Relaxed structures from a DFT study of Mg at the Σ7 (21-30)[0001] symmetric tilt grain boundary in hcp Ru

They can include metastable forms and reference structures, such as a clean host or a free molecule. Learned potentials proposed many of the starting structures, and made any amorphous part.

A periodic cell (MgRu107), relaxed in r2SCAN with the first 16 atoms held:
108
Lattice="4.2623 7.1544 0 -4.2623 7.1544 0 0 0 24.4834" pbc="T T T"
Ru 1.066 2.713 0.559
Ru -1.065 4.311 0.594
Ru 1.066 9.867 0.559
Ru -1.065 11.465 0.594
Ru -3.196 7.284 0.99
Ru 1.066 7.285 0.99
Ru -1.065 8.839 1.774
Ru 3.197 8.84 1.774
Ru 1.066 2.329 22.514
Ru 1.066 9.484 22.514
Ru -1.065 6.449 23.426
Ru 3.197 6.448 23.426
Ru 1.066 4.989 23.677
Ru 1.066 12.144 23.677
Ru -1.065 8.812 23.876
Ru 3.197 8.812 23.876
Ru 1.066 4.819 2.063
Ru 1.066 11.974 2.065
Ru -1.066 6.304 2.334
Ru 3.197 6.304 2.334
Ru 1.066 2.249 3.124
Ru 1.066 9.402 3.126
Ru -1.065 3.797 3.297
Ru -1.066 10.951 3.296
Ru -3.196 6.861 3.821
Ru 1.066 6.859 3.819
Ru -1.065 8.379 4.285
Ru 3.198 8.379 4.285
Ru 1.066 4.306 4.779
Ru 1.066 11.465 4.769
Ru -1.068 5.854 5.023
Ru 3.201 5.854 5.023
Ru -3.196 8.907 5.736
Ru 1.066 8.907 5.735
Ru -1.067 3.283 5.986
Ru -1.063 10.437 5.986
Ru -3.196 6.383 6.518
Ru 1.066 6.368 6.501
Ru -1.063 7.898 6.913
Ru 3.195 7.898 6.913
Ru 1.065 3.843 7.413
Ru 1.066 10.978 7.43
Ru -1.069 5.346 7.667
Ru -1.06 12.5 7.667
Ru -3.196 8.405 8.361
Ru 1.066 8.414 8.39
Ru -1.119 2.816 8.662
Ru -1.011 9.97 8.661
Ru -3.196 5.878 9.105
Ru 1.067 5.903 9.077
Ru -1.068 7.397 9.539
Ru 3.2 7.398 9.539
Mg 1.066 3.239 10.186
Ru 1.066 10.409 10.191
Ru -1.096 4.868 10.269
Ru -1.034 12.022 10.269
Ru -3.197 7.823 11.16
Ru 1.066 7.844 11.185
Ru -1.102 2.102 11.479
Ru -1.029 9.256 11.479
Ru 1.065 5.513 11.626
Ru -3.197 5.498 11.656
Ru -1.043 4.398 12.783
Ru -1.089 11.552 12.783
Ru 1.066 2.78 12.898
Ru 1.066 9.986 12.867
Ru -1.056 6.975 13.277
Ru 3.187 6.975 13.276
Ru -3.196 5.418 14.023
Ru 1.066 5.412 14.008
Ru -1.072 2.306 14.321
Ru -1.058 9.46 14.321
Ru -3.197 7.967 14.612
Ru 1.066 7.974 14.603
Ru -1.067 4.891 15.366
Ru -1.064 12.045 15.366
Ru 1.066 3.334 15.555
Ru 1.066 10.495 15.559
Ru -1.063 7.435 16.088
Ru 3.195 7.435 16.089
Ru -3.196 5.922 16.532
Ru 1.066 5.92 16.525
Ru -1.066 2.839 17.032
Ru -1.064 9.994 17.032
Ru -3.196 8.448 17.286
Ru 1.066 8.448 17.287
Ru -1.064 5.412 17.983
Ru 3.196 5.412 17.983
Ru 1.066 3.878 18.236
Ru 1.066 11.034 18.241
Ru -1.066 7.947 18.768
Ru 3.197 7.947 18.768
Ru -3.196 6.427 19.168
Ru 1.066 6.428 19.167
Ru -1.065 3.353 19.691
Ru -1.066 10.507 19.691
Ru 1.066 1.822 19.918
Ru 1.066 8.977 19.917
Ru -1.065 5.903 20.643
Ru 3.197 5.903 20.643
Ru 1.066 4.376 20.919
Ru 1.066 11.53 20.918
Ru -1.065 8.464 21.353
Ru 3.198 8.463 21.353
Ru -3.197 6.95 21.797
Ru 1.066 6.95 21.797
Ru -1.065 3.898 22.405
Ru -1.065 11.053 22.406

A periodic cell (MgRu107), relaxed in r2SCAN with the first 16 atoms held:
108
Lattice="4.2623 7.1544 0 -4.2623 7.1544 0 0 0 24.4834" pbc="T T T"
Ru 1.066 2.713 0.559
Ru -1.065 4.311 0.594
Ru 1.066 9.867 0.559
Ru -1.065 11.465 0.594
Ru -3.196 7.284 0.99
Ru 1.066 7.285 0.99
Ru -1.065 8.839 1.774
Ru 3.197 8.84 1.774
Ru 1.066 2.329 22.514
Ru 1.066 9.484 22.514
Ru -1.065 6.449 23.426
Ru 3.197 6.448 23.426
Ru 1.066 4.989 23.677
Ru 1.066 12.144 23.677
Ru -1.065 8.812 23.876
Ru 3.197 8.812 23.876
Ru 1.066 4.815 2.071
Ru 1.067 11.969 2.071
Ru -1.066 6.302 2.34
Ru 3.198 6.302 2.34
Ru 1.066 2.239 3.134
Ru 1.066 9.393 3.134
Ru -1.065 3.786 3.306
Ru -1.065 10.941 3.305
Ru -3.196 6.849 3.835
Ru 1.066 6.851 3.83
Ru -1.064 8.368 4.293
Ru 3.197 8.368 4.293
Ru 1.066 4.298 4.781
Ru 1.066 11.453 4.78
Ru -1.063 5.841 5.042
Ru 3.196 5.841 5.042
Ru -3.196 8.885 5.745
Ru 1.066 8.884 5.747
Ru -1.065 3.265 5.993
Ru -1.064 10.419 5.993
Ru -3.196 6.354 6.522
Ru 1.066 6.355 6.53
Ru -1.065 7.876 6.936
Ru 3.198 7.876 6.936
Ru 1.066 3.8 7.446
Ru 1.066 10.954 7.453
Ru -1.064 5.329 7.678
Ru -1.065 12.484 7.678
Ru -3.196 8.41 8.417
Ru 1.066 8.402 8.416
Ru -1.063 2.782 8.684
Ru -1.066 9.936 8.684
Ru 1.066 5.826 9.122
Ru -3.195 5.851 9.106
Ru -1.062 7.369 9.586
Ru 3.195 7.369 9.586
Ru 1.067 3.292 10.166
Ru 1.067 10.437 10.155
Ru -1.071 4.839 10.284
Ru -1.058 11.992 10.284
Ru 1.067 7.908 11.216
Ru -3.196 7.956 11.21
Ru -1.061 2.228 11.431
Ru -1.069 9.383 11.43
Ru 1.067 5.534 11.621
Ru -3.197 5.553 11.623
Ru 1.066 2.933 12.836
Ru -1.123 4.5 12.819
Ru 1.066 10.068 12.822
Ru -1.007 11.654 12.82
Ru -1.177 7.121 13.124
Ru 3.307 7.121 13.122
Ru -3.196 5.515 14.013
Mg 1.065 5.577 14.045
Ru -1.06 2.385 14.299
Ru -1.07 9.539 14.299
Ru 1.065 8.087 14.548
Ru -3.197 8.067 14.554
Ru -1.114 4.898 15.38
Ru -1.017 12.053 15.38
Ru 1.065 10.515 15.548
Ru 1.066 3.336 15.573
Ru -1.05 7.46 16.03
Ru 3.182 7.46 16.03
Ru -3.196 5.972 16.537
Ru 1.066 5.958 16.551
Ru -1.065 2.864 17.019
Ru -1.065 10.018 17.018
Ru -3.196 8.49 17.25
Ru 1.066 8.473 17.25
Ru -1.07 5.438 17.981
Ru 3.202 5.437 17.981
Ru 1.066 3.902 18.216
Ru 1.066 11.059 18.223
Ru -1.067 7.964 18.748
Ru 3.198 7.964 18.748
Ru -3.197 6.444 19.169
Ru 1.066 6.436 19.154
Ru -1.065 3.369 19.683
Ru -1.066 10.523 19.683
Ru 1.066 1.834 19.91
Ru 1.066 8.991 19.906
Ru -1.064 5.912 20.643
Ru 3.196 5.912 20.643
Ru 1.066 4.386 20.92
Ru 1.066 11.539 20.917
Ru -1.064 8.474 21.342
Ru 3.196 8.475 21.342
Ru -3.196 6.96 21.791
Ru 1.066 6.959 21.789
Ru -1.066 3.903 22.404
Ru -1.065 11.057 22.404

A slab (MgRu107, net moment 3.2 μB), relaxed in r2SCAN with the first 16 atoms held:
108
Lattice="4.2623 7.1544 0 -4.2623 7.1544 0 0 0 36.46" pbc="T T F"
Ru 1.067 2.347 16.278
Ru 1.067 9.502 16.278
Ru -1.064 6.462 17.182
Ru 3.198 6.462 17.182
Ru 1.067 4.999 17.436
Ru 1.067 12.153 17.436
Ru -1.064 8.826 17.639
Ru 3.198 8.826 17.639
Ru 1.067 2.718 18.807
Ru -1.064 4.32 18.838
Ru 1.067 9.873 18.807
Ru -1.064 11.473 18.838
Ru -3.195 7.293 19.244
Ru 1.067 7.293 19.244
Ru -1.064 8.841 20.022
Ru 3.198 8.842 20.022
Mg 1.067 2.699 6.42
Ru -1.13 4.45 6.531
Ru -0.998 11.604 6.53
Ru 1.067 9.993 6.742
Ru -1.061 6.94 7.333
Ru 3.195 6.94 7.332
Ru 1.067 5.422 7.574
Ru -3.196 5.461 7.588
Ru -1.077 2.359 8.134
Ru -1.051 9.513 8.134
Ru 1.067 7.975 8.42
Ru -3.196 7.99 8.454
Ru -1.068 4.935 9.038
Ru -1.061 12.089 9.038
Ru 1.067 3.422 9.342
Ru 1.067 10.557 9.311
Ru -1.058 7.467 9.906
Ru 3.191 7.467 9.906
Ru -3.196 5.963 10.223
Ru 1.067 5.95 10.217
Ru -1.069 2.874 10.794
Ru -1.06 10.028 10.794
Ru -3.195 8.498 11.058
Ru 1.067 8.498 11.069
Ru -1.067 5.44 11.723
Ru 3.201 5.44 11.723
Ru 1.067 3.9 11.967
Ru 1.067 11.062 11.988
Ru -1.066 7.978 12.54
Ru 3.199 7.978 12.54
Ru -3.195 6.452 12.918
Ru 1.067 6.453 12.915
Ru -1.063 3.386 13.449
Ru -1.065 10.54 13.449
Ru 1.067 1.853 13.687
Ru 1.067 9.004 13.684
Ru -1.064 5.927 14.392
Ru 3.198 5.927 14.392
Ru 1.067 4.403 14.682
Ru 1.067 11.559 14.684
Ru -1.064 8.488 15.119
Ru 3.198 8.488 15.119
Ru -3.195 6.971 15.554
Ru 1.067 6.97 15.552
Ru -1.064 3.914 16.165
Ru -1.064 11.069 16.165
Ru 1.067 4.815 20.315
Ru 1.067 11.969 20.315
Ru -1.064 6.302 20.596
Ru 3.198 6.302 20.596
Ru 1.067 2.236 21.374
Ru 1.067 9.39 21.374
Ru -1.064 3.785 21.546
Ru -1.064 10.94 21.546
Ru -3.195 6.845 22.091
Ru 1.067 6.845 22.091
Ru -1.064 8.362 22.531
Ru 3.198 8.362 22.531
Ru 1.067 4.296 23.026
Ru 1.067 11.45 23.026
Ru -1.064 5.835 23.304
Ru 3.198 5.835 23.304
Ru -3.196 8.877 23.977
Ru 1.067 8.877 23.977
Ru -1.064 3.266 24.227
Ru -1.064 10.42 24.227
Ru -3.196 6.339 24.779
Ru 1.067 6.339 24.779
Ru -1.064 7.86 25.15
Ru 3.198 7.86 25.15
Ru 1.067 3.784 25.695
Ru 1.067 10.938 25.695
Ru -1.064 5.309 25.961
Ru -1.064 12.464 25.961
Ru -3.195 8.409 26.614
Ru 1.067 8.409 26.614
Ru -1.064 2.785 26.908
Ru -1.064 9.939 26.908
Ru -3.196 5.826 27.437
Ru 1.067 5.826 27.437
Ru -1.064 7.34 27.794
Ru 3.198 7.34 27.794
Ru 1.067 3.287 28.35
Ru 1.067 10.442 28.35
Ru -1.065 4.813 28.643
Ru -1.065 11.967 28.642
Ru -3.195 7.732 29.193
Ru 1.066 7.732 29.193
Ru -1.064 2.22 29.443
Ru -1.064 9.374 29.443
Ru -3.195 5.501 29.958
Ru 1.066 5.501 29.958

A slab (MgRu107, net moment 4.1 μB), relaxed in r2SCAN with the first 16 atoms held:
108
Lattice="4.2623 7.1544 0 -4.2623 7.1544 0 0 0 36.46" pbc="T T F"
Ru 1.067 2.347 16.278
Ru 1.067 9.502 16.278
Ru -1.064 6.462 17.182
Ru 3.198 6.462 17.182
Ru 1.067 4.999 17.436
Ru 1.067 12.153 17.436
Ru -1.064 8.826 17.639
Ru 3.198 8.826 17.639
Ru 1.067 2.718 18.807
Ru -1.064 4.32 18.838
Ru 1.067 9.873 18.807
Ru -1.064 11.473 18.838
Ru -3.195 7.293 19.244
Ru 1.067 7.293 19.244
Ru -1.064 8.841 20.022
Ru 3.198 8.842 20.022
Ru -1.064 4.443 6.504
Ru -1.064 11.597 6.504
Ru 1.067 2.883 6.758
Ru 1.067 10.037 6.758
Ru -1.064 6.93 7.323
Ru 3.198 6.93 7.323
Ru -3.196 5.444 7.581
Ru 1.067 5.444 7.581
Ru -1.064 2.341 8.143
Ru -1.064 9.496 8.143
Ru -3.196 8.004 8.433
Ru 1.067 8.004 8.433
Ru -1.064 4.934 9.028
Ru -1.064 12.088 9.028
Ru 1.067 3.411 9.304
Ru 1.067 10.565 9.304
Ru -1.064 7.47 9.899
Ru 3.198 7.47 9.899
Ru -3.196 5.952 10.222
Ru 1.067 5.952 10.222
Ru -1.064 2.876 10.799
Ru -1.064 10.03 10.799
Ru -3.196 8.494 11.066
Ru 1.067 8.494 11.066
Ru -1.064 5.439 11.723
Ru 3.198 5.438 11.724
Ru 1.067 3.908 11.99
Ru 1.067 11.063 11.99
Ru -1.064 7.979 12.539
Ru 3.198 7.979 12.538
Ru -3.196 6.455 12.911
Ru 1.067 6.455 12.911
Ru -1.064 3.387 13.449
Ru -1.064 10.541 13.449
Ru 1.067 1.854 13.683
Ru 1.067 9.008 13.683
Ru -1.064 5.929 14.391
Ru 3.198 5.928 14.391
Ru 1.067 4.403 14.684
Ru 1.067 11.557 14.684
Ru -1.064 8.489 15.116
Ru 3.198 8.489 15.116
Ru -3.196 6.971 15.552
Ru 1.067 6.971 15.553
Ru -1.064 3.916 16.169
Ru -1.064 11.071 16.168
Ru 1.068 4.814 20.32
Ru 1.066 11.969 20.32
Ru -1.064 6.301 20.596
Ru 3.198 6.301 20.598
Ru 1.067 2.237 21.374
Ru 1.067 9.391 21.374
Ru -1.064 3.786 21.548
Ru -1.064 10.937 21.552
Ru -3.194 6.845 22.089
Ru 1.065 6.845 22.089
Ru -1.064 8.365 22.529
Ru 3.198 8.362 22.527
Ru 1.068 4.295 23.028
Ru 1.065 11.449 23.028
Ru -1.064 5.833 23.302
Ru 3.198 5.836 23.299
Ru -3.197 8.878 23.976
Ru 1.068 8.878 23.976
Ru -1.064 3.265 24.231
Ru -1.064 10.414 24.25
Ru -3.198 6.338 24.776
Ru 1.069 6.338 24.776
Ru 3.198 7.866 25.139
Ru -1.064 7.861 25.155
Ru 1.065 3.783 25.704
Ru 1.068 10.937 25.704
Ru -1.064 5.318 25.976
Ru -1.064 12.461 25.967
Ru -3.194 8.414 26.611
Ru 1.066 8.414 26.611
Ru -1.064 2.78 26.911
Ru -1.064 9.93 26.885
Ru -3.175 5.827 27.428
Ru 1.047 5.827 27.428
Ru -1.064 7.343 27.777
Ru 3.198 7.317 27.757
Ru 1.043 3.266 28.365
Ru 1.091 10.421 28.365
Ru -1.064 11.985 28.634
Ru -1.064 4.807 28.664
Ru -3.288 7.724 29.172
Ru 1.16 7.724 29.173
Ru -1.064 2.224 29.46
Mg -1.064 9.382 29.767
Ru -3.213 5.5 29.942
Ru 1.085 5.5 29.942

A slab (MgRu107, net moment 7.1 μB), relaxed in r2SCAN with the first 16 atoms held:
108
Lattice="4.2623 7.1544 0 -4.2623 7.1544 0 0 0 36.46" pbc="T T F"
Ru 1.067 2.347 16.278
Ru 1.067 9.502 16.278
Ru -1.064 6.462 17.182
Ru 3.198 6.462 17.182
Ru 1.067 4.999 17.436
Ru 1.067 12.153 17.436
Ru -1.064 8.826 17.639
Ru 3.198 8.826 17.639
Ru 1.067 2.718 18.807
Ru -1.064 4.32 18.838
Ru 1.067 9.873 18.807
Ru -1.064 11.473 18.838
Ru -3.195 7.293 19.244
Ru 1.067 7.293 19.244
Ru -1.064 8.841 20.022
Ru 3.198 8.842 20.022
Ru -1.064 4.442 6.503
Ru -1.064 11.597 6.503
Ru 1.067 2.882 6.757
Ru 1.067 10.037 6.757
Ru -1.064 6.93 7.323
Ru 3.199 6.93 7.323
Ru -3.195 5.443 7.581
Ru 1.067 5.443 7.581
Ru -1.064 2.341 8.143
Ru -1.064 9.495 8.143
Ru -3.195 8.003 8.432
Ru 1.067 8.003 8.432
Ru -1.064 4.934 9.028
Ru -1.064 12.088 9.028
Ru 1.067 3.41 9.304
Ru 1.067 10.564 9.304
Ru -1.064 7.469 9.899
Ru 3.199 7.469 9.899
Ru -3.195 5.951 10.221
Ru 1.067 5.951 10.221
Ru -1.064 2.875 10.799
Ru -1.064 10.03 10.799
Ru -3.195 8.494 11.066
Ru 1.067 8.494 11.066
Ru -1.064 5.438 11.723
Ru 3.199 5.438 11.723
Ru 1.067 3.908 11.991
Ru 1.067 11.062 11.99
Ru -1.064 7.978 12.538
Ru 3.198 7.978 12.538
Ru -3.195 6.455 12.91
Ru 1.067 6.455 12.91
Ru -1.064 3.386 13.449
Ru -1.064 10.541 13.449
Ru 1.067 1.853 13.683
Ru 1.067 9.008 13.683
Ru -1.064 5.928 14.39
Ru 3.198 5.928 14.39
Ru 1.067 4.403 14.683
Ru 1.067 11.557 14.684
Ru -1.064 8.488 15.117
Ru 3.198 8.488 15.116
Ru -3.195 6.971 15.552
Ru 1.067 6.971 15.552
Ru -1.064 3.916 16.168
Ru -1.064 11.07 16.167
Ru 1.067 4.815 20.32
Ru 1.067 11.97 20.316
Ru -1.064 6.304 20.6
Ru 3.197 6.304 20.6
Ru 1.067 2.239 21.375
Ru 1.067 9.394 21.375
Ru -1.065 3.787 21.544
Ru -1.063 10.941 21.544
Ru 1.067 6.848 22.096
Ru -3.195 6.85 22.092
Ru -1.063 8.365 22.531
Ru 3.197 8.365 22.531
Ru 1.067 4.298 23.02
Ru 1.067 11.452 23.024
Ru -1.06 5.837 23.304
Ru 3.194 5.837 23.304
Ru -3.195 8.884 23.973
Ru 1.067 8.882 23.978
Ru -1.061 3.271 24.222
Ru -1.067 10.425 24.222
Ru -3.195 6.34 24.784
Ru 1.067 6.335 24.811
Ru -1.066 7.86 25.147
Ru 3.201 7.86 25.147
Ru 1.067 3.79 25.701
Ru 1.067 10.952 25.684
Ru -1.064 5.317 25.97
Ru -1.064 12.471 25.97
Ru -3.195 8.415 26.614
Ru 1.067 8.396 26.614
Ru -1.068 2.778 26.899
Ru -1.06 9.932 26.9
Ru -3.195 5.852 27.426
Ru 1.067 5.852 27.457
Ru -1.065 7.35 27.784
Ru 3.199 7.35 27.784
Ru 1.067 3.298 28.327
Ru 1.067 10.406 28.364
Ru -1.126 4.792 28.615
Ru -1.002 11.946 28.615
Ru -3.195 7.734 29.214
Ru 1.067 7.875 29.183
Ru -1.02 2.25 29.434
Ru -1.108 9.405 29.434
Ru -3.195 5.472 29.957
Mg 1.067 5.252 30.229

A slab (MgRu107, net moment 7.5 μB), relaxed in r2SCAN with the first 16 atoms held:
108
Lattice="4.2623 7.1544 0 -4.2623 7.1544 0 0 0 36.46" pbc="T T F"
Ru 1.067 2.347 16.278
Ru 1.067 9.502 16.278
Ru -1.064 6.462 17.182
Ru 3.198 6.462 17.182
Ru 1.067 4.999 17.436
Ru 1.067 12.153 17.436
Ru -1.064 8.826 17.639
Ru 3.198 8.826 17.639
Ru 1.067 2.718 18.807
Ru -1.064 4.32 18.838
Ru 1.067 9.873 18.807
Ru -1.064 11.473 18.838
Ru -3.195 7.293 19.244
Ru 1.067 7.293 19.244
Ru -1.064 8.841 20.022
Ru 3.198 8.842 20.022
Ru -1.064 4.422 6.49
Ru -1.064 11.561 6.555
Ru 1.055 2.865 6.776
Mg 3.198 7.188 6.802
Ru 1.079 10.02 6.776
Ru -1.064 6.918 7.313
Ru -3.197 5.458 7.595
Ru 1.069 5.458 7.595
Ru -1.064 9.478 8.132
Ru -1.064 2.372 8.184
Ru -3.185 7.972 8.422
Ru 1.056 7.972 8.422
Ru -1.064 4.922 9.023
Ru -1.064 12.111 9.053
Ru 1.077 3.418 9.313
Ru 1.057 10.572 9.313
Ru -1.064 7.466 9.893
Ru 3.198 7.457 9.921
Ru -3.195 5.946 10.227
Ru 1.067 5.946 10.227
Ru -1.064 2.879 10.8
Ru -1.064 10.051 10.787
Ru -3.191 8.496 11.06
Ru 1.063 8.496 11.06
Ru -1.064 5.442 11.725
Ru 3.198 5.437 11.729
Ru 1.063 3.91 11.994
Ru 1.071 11.065 11.994
Ru -1.064 7.979 12.535
Ru 3.198 7.979 12.52
Ru -3.193 6.456 12.909
Ru 1.065 6.456 12.91
Ru -1.064 3.388 13.458
Ru -1.064 10.539 13.452
Ru 1.065 1.852 13.681
Ru 1.069 9.006 13.681
Ru -1.064 5.93 14.391
Ru 3.198 5.93 14.396
Ru 1.068 4.405 14.686
Ru 1.066 11.56 14.686
Ru -1.064 8.493 15.116
Ru 3.198 8.487 15.114
Ru -3.194 6.973 15.551
Ru 1.065 6.973 15.551
Ru -1.064 3.917 16.165
Ru -1.064 11.07 16.165
Ru 1.067 4.814 20.317
Ru 1.067 11.969 20.317
Ru -1.064 6.302 20.596
Ru 3.198 6.302 20.596
Ru 1.067 2.235 21.374
Ru 1.067 9.39 21.374
Ru -1.064 3.785 21.547
Ru -1.064 10.939 21.547
Ru -3.195 6.845 22.092
Ru 1.067 6.845 22.092
Ru -1.064 8.362 22.531
Ru 3.198 8.362 22.531
Ru 1.067 4.295 23.026
Ru 1.067 11.45 23.026
Ru -1.064 5.835 23.305
Ru 3.198 5.835 23.305
Ru -3.195 8.877 23.978
Ru 1.067 8.877 23.978
Ru -1.064 3.266 24.227
Ru -1.064 10.42 24.228
Ru -3.195 6.338 24.78
Ru 1.067 6.338 24.78
Ru -1.064 7.86 25.15
Ru 3.198 7.86 25.15
Ru 1.067 3.783 25.695
Ru 1.067 10.938 25.695
Ru -1.064 5.309 25.962
Ru -1.064 12.463 25.962
Ru -3.195 8.409 26.614
Ru 1.067 8.409 26.614
Ru -1.064 2.785 26.909
Ru -1.064 9.939 26.909
Ru -3.195 5.826 27.438
Ru 1.067 5.826 27.438
Ru -1.064 7.34 27.795
Ru 3.198 7.34 27.794
Ru 1.067 3.287 28.351
Ru 1.067 10.441 28.351
Ru -1.064 4.813 28.643
Ru -1.064 11.968 28.643
Ru -3.196 7.731 29.194
Ru 1.067 7.731 29.194
Ru -1.064 2.22 29.444
Ru -1.064 9.374 29.444
Ru -3.195 5.501 29.959
Ru 1.067 5.501 29.959
